Relaxed structures: I4/mmm TiAl3(001) on Pm-3m BaSnO3(100)

5 cells of TiAl3(001) on 4 of BaSnO3(100), with [2-10] along [010]; the film is strained by −3.4% and −3.4% in the plane and +1.2% along its normal. The learned potential PET-MAD placed the film on the substrate, for up to three pairs of terminations. DFT then relaxed up to 6 Å on each side of the interface, with the rest of the substrate held and the rest of the film rigid, and the same atoms of each slab alone.

The interface (45 Al, 20 Ba, 60 O, 20 Sn and 15 Ti atoms), relaxed in r2SCAN+rVV10:
160
Lattice="8.2465 0 0 0 8.2465 0 0 0 46.08" pbc="T T F"
O 2.059 2.06 7.125
O 6.182 2.06 7.125
O 2.059 6.183 7.125
O 6.182 6.183 7.125
Ba 0.001 4.122 7.249
Ba 4.125 4.122 7.249
Ba 0.001 8.245 7.249
Ba 4.125 8.245 7.249
O 0 2.06 9.185
Sn 2.061 2.059 9.164
O 4.123 2.06 9.185
Sn 6.184 2.059 9.164
O 2.062 4.122 9.185
O 6.185 4.122 9.185
O 0 6.183 9.185
Sn 2.061 6.183 9.164
O 4.123 6.183 9.185
Sn 6.184 6.183 9.164
O 2.062 8.245 9.185
O 6.185 8.245 9.185
O 2.061 2.062 11.235
O 6.184 2.062 11.235
O 2.061 6.185 11.235
O 6.184 6.185 11.235
Ba 4.121 4.12 11.264
Ba 8.244 4.12 11.264
Ba 4.121 8.244 11.264
Ba 8.244 8.244 11.264
O 2.062 0 13.298
O 6.185 0 13.298
O 0 2.062 13.298
Sn 2.062 2.062 13.298
O 4.123 2.062 13.298
Sn 6.185 2.062 13.298
O 2.062 4.123 13.298
O 6.185 4.123 13.298
O 0 6.185 13.298
Sn 2.062 6.185 13.298
O 4.123 6.185 13.298
Sn 6.185 6.185 13.298
Ba 0 0 15.36
Ba 4.123 0 15.36
O 2.062 2.062 15.36
O 6.185 2.062 15.36
Ba 0 4.123 15.36
Ba 4.123 4.123 15.36
O 2.062 6.185 15.36
O 6.185 6.185 15.36
O 2.062 0 17.421
O 6.185 0 17.421
O 0 2.062 17.421
Sn 2.062 2.062 17.421
O 4.123 2.062 17.421
Sn 6.185 2.062 17.421
O 2.062 4.123 17.421
O 6.185 4.123 17.421
O 0 6.185 17.421
Sn 2.062 6.185 17.421
O 4.123 6.185 17.421
Sn 6.185 6.185 17.421
Ba 0 0 19.483
Ba 4.123 0 19.483
O 2.062 2.062 19.483
O 6.185 2.062 19.483
Ba 0 4.123 19.483
Ba 4.123 4.123 19.483
O 2.062 6.185 19.483
O 6.185 6.185 19.483
O 4.132 2.045 21.454
Sn 2.081 2.067 21.528
O 2.098 4.15 21.508
O 0.006 6.16 21.53
O 6.212 8.243 21.471
O 0.005 2.084 21.584
Sn 6.178 2.051 21.558
O 6.17 4.133 21.582
Sn 2.055 6.194 21.558
O 4.108 6.205 21.596
Sn 6.185 6.199 21.552
O 2.021 8.238 21.588
Ba 0.076 4.118 23.478
Ba 4.168 4.138 23.533
Ba 4.106 0.009 23.572
O 6.02 1.92 23.63
O 2.27 2.163 23.57
O 6.178 6.363 23.614
Ba 8.193 8.223 23.576
O 1.991 6.157 23.775
O 6.353 4.186 25.035
O 0.104 1.946 25.167
Sn 2.047 2.167 25.679
Sn 6.434 2.266 25.734
Sn 6.142 6.035 25.711
O 5.526 8.02 25.7
O 2.375 0.04 25.901
Sn 1.94 6.254 25.882
O 3.925 5.515 25.976
O 8.121 6.817 26.039
O 1.164 4.348 26.158
Al 5.215 8.039 27.442
O 4.182 1.233 27.791
Ti 4.259 5.492 27.945
Ti 2.505 0.205 27.953
Ti 0.95 3.807 27.973
Ti 7.657 7.054 28.012
Al 0.112 1.322 28.318
Al 3.44 2.869 28.319
Ti 5.952 2.176 28.428
Al 6.699 4.616 28.35
Al 1.803 6.142 28.696
Al 6.73 0.486 30.382
Al 1.827 2.098 30.395
Al 7.584 2.941 30.446
Al 5.108 3.787 30.417
Al 5.914 6.275 30.359
Al 3.471 7.106 30.421
Al 0.948 7.895 30.437
Al 2.637 4.571 30.507
Al 0.108 5.405 30.486
Al 4.306 1.341 30.553
Ti 5.105 7.893 32.547
Al 2.639 0.48 32.586
Ti 0.174 1.304 32.57
Al 5.932 2.133 32.604
Ti 3.439 2.967 32.595
Al 0.968 3.776 32.592
Ti 6.754 4.618 32.574
Al 4.281 5.433 32.569
Ti 1.795 6.254 32.568
Al 7.568 7.094 32.57
Al 6.753 0.483 34.727
Al 4.279 1.308 34.728
Al 1.805 2.132 34.727
Al 7.577 2.957 34.728
Al 5.104 3.781 34.727
Al 2.63 4.606 34.728
Al 0.156 5.431 34.727
Al 5.928 6.256 34.728
Al 3.454 7.08 34.727
Al 0.98 7.905 34.728
Ti 2.631 0.484 36.899
Al 0.155 1.308 36.856
Ti 5.929 2.133 36.899
Al 3.454 2.958 36.856
Ti 0.981 3.782 36.899
Al 6.752 4.607 36.856
Ti 4.28 5.432 36.899
Al 1.804 6.256 36.856
Ti 7.579 7.081 36.899
Al 5.103 7.906 36.856
Al 6.75 0.487 39
Al 4.276 1.311 38.997
Al 1.802 2.136 39
Al 7.575 2.961 38.997
Al 5.101 3.786 39
Al 2.627 4.61 38.997
Al 0.153 5.435 39
Al 5.926 6.259 38.997
Al 3.451 7.084 39
Al 0.978 7.909 38.997

The strained slab of I4/mmm TiAl3(001) alone (45 Al and 15 Ti atoms), relaxed in r2SCAN+rVV10:
60
Lattice="8.2465 0 0 0 8.2465 0 0 0 24" pbc="T T F"
Al 0.156 1.354 6.503
Al 3.454 3.003 6.503
Al 6.753 4.653 6.503
Al 1.805 6.302 6.503
Al 5.104 7.951 6.503
Ti 2.63 0.529 6.668
Ti 5.928 2.179 6.668
Ti 0.98 3.828 6.668
Ti 4.279 5.477 6.668
Ti 7.578 7.127 6.668
Al 6.753 0.529 8.777
Al 4.279 1.354 8.777
Al 1.805 2.179 8.777
Al 7.578 3.003 8.777
Al 5.104 3.828 8.777
Al 2.63 4.653 8.777
Al 0.156 5.477 8.777
Al 5.928 6.302 8.777
Al 3.454 7.127 8.777
Al 0.981 7.951 8.777
Al 2.63 0.529 10.928
Al 5.928 2.179 10.928
Al 0.981 3.828 10.928
Al 4.279 5.477 10.928
Al 7.578 7.127 10.928
Ti 0.156 1.354 10.969
Ti 3.454 3.003 10.969
Ti 6.753 4.653 10.969
Ti 1.805 6.302 10.969
Ti 5.104 7.951 10.969
Al 6.753 0.529 13.115
Al 4.279 1.354 13.116
Al 1.805 2.178 13.115
Al 7.578 3.003 13.116
Al 5.104 3.828 13.115
Al 2.63 4.652 13.116
Al 0.156 5.477 13.115
Al 5.928 6.302 13.116
Al 3.454 7.126 13.115
Al 0.98 7.951 13.116
Al 0.155 1.355 15.245
Al 3.454 3.004 15.245
Al 6.752 4.653 15.245
Al 1.804 6.303 15.245
Al 5.103 7.952 15.245
Ti 2.631 0.53 15.288
Ti 5.929 2.179 15.288
Ti 0.982 3.829 15.288
Ti 4.28 5.478 15.288
Ti 7.579 7.127 15.288
Al 6.75 0.533 17.389
Al 4.277 1.357 17.386
Al 1.802 2.183 17.389
Al 7.575 3.007 17.386
Al 5.101 3.832 17.389
Al 2.627 4.656 17.386
Al 0.153 5.481 17.389
Al 5.926 6.305 17.386
Al 3.452 7.13 17.389
Al 0.978 7.955 17.386

The interface (45 Al, 20 Ba, 60 O, 20 Sn and 15 Ti atoms), relaxed in r2SCAN+rVV10:
160
Lattice="8.2465 0 0 0 8.2465 0 0 0 44.8" pbc="T T F"
O 2.059 2.06 6.661
O 6.182 2.06 6.661
O 2.059 6.183 6.661
O 6.182 6.183 6.661
Ba 0.001 4.122 6.785
Ba 4.125 4.122 6.785
Ba 0.001 8.245 6.785
Ba 4.125 8.245 6.785
O 0 2.06 8.721
Sn 2.061 2.059 8.7
O 4.123 2.06 8.721
Sn 6.184 2.059 8.7
O 2.062 4.122 8.722
O 6.185 4.122 8.722
O 0 6.183 8.721
Sn 2.061 6.183 8.7
O 4.123 6.183 8.721
Sn 6.184 6.183 8.7
O 2.062 8.245 8.722
O 6.185 8.245 8.722
O 2.061 2.062 10.771
O 6.184 2.062 10.771
Ba 4.121 4.12 10.8
Ba 8.244 4.12 10.8
O 2.061 6.185 10.771
O 6.184 6.185 10.771
Ba 4.121 8.244 10.8
Ba 8.244 8.244 10.8
O 2.062 0 12.834
O 6.185 0 12.834
O 0 2.062 12.834
Sn 2.062 2.062 12.834
O 4.123 2.062 12.834
Sn 6.185 2.062 12.834
O 2.062 4.123 12.834
O 6.185 4.123 12.834
O 0 6.185 12.834
Sn 2.062 6.185 12.834
O 4.123 6.185 12.834
Sn 6.185 6.185 12.834
Ba 0 0 14.896
Ba 4.123 0 14.896
O 2.062 2.062 14.896
O 6.185 2.062 14.896
Ba 0 4.123 14.896
Ba 4.123 4.123 14.896
O 2.062 6.185 14.896
O 6.185 6.185 14.896
O 2.062 0 16.957
O 6.185 0 16.957
O 0 2.062 16.957
Sn 2.062 2.062 16.957
O 4.123 2.062 16.957
Sn 6.185 2.062 16.957
O 2.062 4.123 16.957
O 6.185 4.123 16.957
O 0 6.185 16.957
Sn 2.062 6.185 16.957
O 4.123 6.185 16.957
Sn 6.185 6.185 16.957
Ba 0 0 19.019
Ba 4.123 0 19.019
O 2.062 2.062 19.019
O 6.185 2.062 19.019
Ba 0 4.123 19.019
Ba 4.123 4.123 19.019
O 2.062 6.185 19.019
O 6.185 6.185 19.019
Sn 2.062 2.062 21.089
Sn 6.186 2.062 21.073
Sn 2.062 6.186 21.079
Sn 6.186 6.186 21.089
O 2.098 0.001 21.167
O 0.003 2.024 21.166
O 4.122 2.101 21.166
O 2.028 4.124 21.167
O 6.224 4.127 21.166
O 0 6.221 21.167
O 4.125 6.151 21.167
O 6.148 8.245 21.166
Ba 0.013 4.137 23.117
Ba 4.112 4.136 23.117
Ba 0.014 8.236 23.117
Ba 4.113 8.236 23.117
O 6.186 2.063 23.195
O 2.063 6.186 23.218
O 2.063 2.063 23.312
O 6.186 6.186 23.312
Sn 6.187 2.064 25.175
Sn 2.064 6.187 25.232
Sn 2.063 2.064 25.34
Sn 6.187 6.187 25.34
O 2.632 4.179 25.445
O 0.056 5.62 25.445
O 4.072 6.755 25.445
O 1.496 8.195 25.445
O 6.82 0.145 25.508
O 4.268 1.432 25.508
O 8.107 2.697 25.508
O 5.554 3.983 25.508
Al 6.998 0.28 27.38
Al 4.403 1.255 27.379
Al 7.972 2.875 27.379
Al 5.378 3.849 27.379
Al 2.771 4.424 27.356
Al 0.301 5.482 27.356
Al 3.828 6.895 27.356
Al 1.358 7.952 27.356
Al 2.064 2.065 27.888
Al 6.188 6.188 27.888
Ti 6.188 2.065 29.314
Ti 2.922 0.353 29.514
Ti 1.208 3.777 29.514
Ti 4.476 5.331 29.515
Al 2.065 6.188 29.471
Ti 7.9 7.045 29.514
Al 0.401 1.257 29.617
Al 3.729 2.872 29.616
Al 6.995 4.524 29.616
Al 5.38 7.852 29.616
Al 7.022 0.415 31.695
Al 4.538 1.231 31.695
Al 2.065 2.065 31.704
Al 7.838 2.899 31.695
Al 5.354 3.715 31.695
Al 2.877 4.547 31.688
Al 0.423 5.376 31.688
Al 6.188 6.188 31.704
Al 3.706 7.001 31.688
Al 1.252 7.83 31.688
Ti 0.416 1.24 33.831
Ti 3.715 2.89 33.831
Ti 7.013 4.539 33.831
Ti 2.065 6.188 33.831
Ti 5.364 7.838 33.831
Al 2.888 0.416 33.888
Al 6.186 2.065 33.888
Al 1.238 3.714 33.888
Al 4.537 5.364 33.888
Al 7.836 7.013 33.888
Al 7.01 0.417 36.041
Al 4.537 1.241 36.042
Al 2.062 2.066 36.041
Al 7.836 2.891 36.042
Al 5.361 3.716 36.041
Al 2.888 4.54 36.042
Al 0.413 5.365 36.041
Al 6.187 6.189 36.042
Al 3.711 7.014 36.041
Al 1.239 7.838 36.042
Ti 2.887 0.416 38.137
Ti 6.186 2.065 38.137
Ti 1.238 3.715 38.137
Ti 4.537 5.364 38.137
Ti 7.835 7.013 38.137
Al 0.412 1.241 38.216
Al 3.711 2.89 38.216
Al 7.009 4.54 38.216
Al 2.061 6.189 38.216
Al 5.36 7.838 38.216

The strained slab of I4/mmm TiAl3(001) alone (45 Al and 15 Ti atoms), relaxed in r2SCAN+rVV10:
60
Lattice="8.2465 0 0 0 8.2465 0 0 0 24" pbc="T T F"
Al 7.015 0.416 6.628
Al 4.541 1.241 6.628
Al 2.067 2.066 6.628
Al 7.84 2.89 6.628
Al 5.365 3.715 6.628
Al 2.892 4.54 6.628
Al 0.417 5.364 6.628
Al 6.19 6.189 6.628
Al 3.716 7.013 6.628
Al 1.242 7.838 6.628
Ti 2.892 0.416 8.679
Ti 6.19 2.066 8.679
Ti 1.242 3.715 8.679
Ti 4.541 5.364 8.679
Ti 7.839 7.013 8.679
Al 0.417 1.241 8.756
Al 3.716 2.89 8.756
Al 7.015 4.54 8.756
Al 2.067 6.189 8.756
Al 5.365 7.838 8.756
Al 7.015 0.416 10.862
Al 4.541 1.241 10.862
Al 2.067 2.066 10.862
Al 7.84 2.89 10.862
Al 5.366 3.715 10.862
Al 2.892 4.539 10.862
Al 0.418 5.364 10.862
Al 6.19 6.189 10.862
Al 3.716 7.014 10.862
Al 1.242 7.838 10.862
Ti 0.418 1.241 13.004
Ti 3.717 2.89 13.004
Ti 7.016 4.54 13.004
Ti 2.068 6.189 13.004
Ti 5.366 7.838 13.004
Al 2.89 0.416 13.061
Al 6.189 2.065 13.061
Al 1.241 3.715 13.061
Al 4.54 5.364 13.061
Al 7.838 7.013 13.061
Al 7.012 0.417 15.215
Al 4.54 1.242 15.216
Al 2.064 2.067 15.215
Al 7.839 2.891 15.216
Al 5.363 3.716 15.215
Al 2.891 4.54 15.216
Al 0.415 5.365 15.215
Al 6.189 6.19 15.216
Al 3.714 7.015 15.215
Al 1.241 7.839 15.216
Ti 2.89 0.417 17.31
Ti 6.188 2.066 17.31
Ti 1.24 3.715 17.31
Ti 4.539 5.364 17.31
Ti 7.838 7.014 17.31
Al 0.414 1.242 17.389
Al 3.713 2.891 17.389
Al 7.012 4.54 17.389
Al 2.064 6.189 17.389
Al 5.362 7.839 17.389
